Relaxed structures: In0.0625Al0.9375Sb/InAs on InAs(110)

Each layer is strained to the substrate's lattice, and an alloy is one quasirandom cell.

A superlattice of the two layers (Al30As32In34Sb32), relaxed in r2SCAN:
128
Lattice="8.6069 0 0 0 12.172 0 0 0 34.9065" pbc="T T T"
In 0 0.117 1.07
Al 4.303 0.125 1.063
Al 0 6.202 1.067
Al 4.303 6.196 1.059
Sb 2.15 4.66 1.163
Sb 6.456 4.66 1.163
Sb 2.24 10.671 1.165
Sb 6.367 10.671 1.165
Sb 4.303 1.606 3.299
Sb 0 7.693 3.298
Sb 4.303 7.668 3.304
Sb 0 1.681 3.385
Al 2.17 3.178 3.37
Al 6.436 3.178 3.37
Al 2.164 9.221 3.375
Al 6.442 9.221 3.375
Al 0 0.111 5.523
Al 4.303 0.116 5.518
Al 0 6.205 5.518
Al 4.303 6.206 5.52
Sb 2.162 4.676 5.562
Sb 6.445 4.676 5.562
Sb 2.154 10.74 5.561
Sb 6.453 10.74 5.561
Sb 4.303 1.608 7.733
Sb 0 1.681 7.657
Sb 0 7.697 7.732
Sb 4.303 7.678 7.729
Al 2.168 3.177 7.756
Al 6.439 3.177 7.756
Al 2.163 9.226 7.754
Al 6.444 9.226 7.754
Al 4.303 0.117 9.943
Al 0 6.201 9.94
Al 4.303 6.196 9.947
In 0 0.126 9.964
Sb 2.15 4.654 9.976
Sb 6.456 4.654 9.976
Sb 2.234 10.666 9.981
Sb 6.373 10.666 9.981
Sb 4.303 1.618 12.145
Sb 0 7.697 12.145
Al 2.171 3.189 12.208
Al 6.436 3.189 12.208
Sb 4.303 7.665 12.172
Al 2.166 9.22 12.207
Al 6.441 9.22 12.207
Sb 0 1.695 12.262
Al 4.303 0.117 14.341
Al 0 6.204 14.346
Al 0 0.115 14.382
Sb 2.157 4.667 14.426
Sb 6.45 4.667 14.426
Al 4.303 6.205 14.382
Sb 2.153 10.742 14.402
Sb 6.454 10.742 14.402
Sb 4.303 1.624 16.528
Sb 0 7.717 16.528
Sb 4.303 7.729 16.547
Sb 0 1.623 16.559
Al 2.151 3.16 16.638
Al 6.456 3.16 16.638
Al 2.149 9.258 16.634
Al 6.458 9.258 16.634
As 2.153 4.467 18.71
As 6.454 4.467 18.71
As 2.151 10.553 18.712
As 6.456 10.553 18.712
In 0 5.997 18.753
In 4.303 5.998 18.761
In 0 12.081 18.777
In 4.303 12.082 18.757
As 0 1.417 20.927
As 4.303 1.413 20.918
In 2.153 2.936 20.872
In 6.454 2.936 20.872
As 0 7.497 20.916
As 4.303 7.498 20.921
In 2.152 9.018 20.871
In 6.455 9.018 20.871
As 2.152 4.456 23.034
As 6.455 4.456 23.034
As 2.152 10.539 23.034
As 6.455 10.539 23.034
In 0 5.979 23.072
In 4.303 5.979 23.072
In 0 12.063 23.072
In 4.303 12.064 23.073
As 0 1.419 25.216
As 4.303 1.414 25.226
In 2.153 2.941 25.195
In 6.454 2.941 25.195
As 0 7.498 25.227
As 4.303 7.499 25.224
In 2.152 9.023 25.196
In 6.455 9.023 25.196
As 2.153 4.457 27.355
As 6.454 4.457 27.355
In 0 5.982 27.389
In 4.303 5.983 27.383
As 2.151 10.545 27.352
As 6.456 10.544 27.352
In 0 12.068 27.365
In 4.303 12.068 27.387
As 0 1.408 29.52
In 2.152 2.931 29.505
In 6.455 2.931 29.505
As 4.303 7.512 29.534
In 2.149 9.029 29.508
In 6.458 9.029 29.508
As 4.303 1.405 29.555
As 0 7.5 29.55
As 2.158 4.468 31.645
As 6.449 4.468 31.645
In 0 5.977 31.713
In 4.303 5.983 31.684
As 2.151 10.537 31.672
As 6.456 10.537 31.672
In 0 12.062 31.678
In 4.303 12.06 31.723
As 0 1.498 33.762
In 2.169 2.979 33.81
In 6.438 2.979 33.81
In 2.162 9.009 33.817
In 6.445 9.009 33.817
As 4.303 1.422 33.887
As 0 7.495 33.888
As 4.303 7.471 33.868
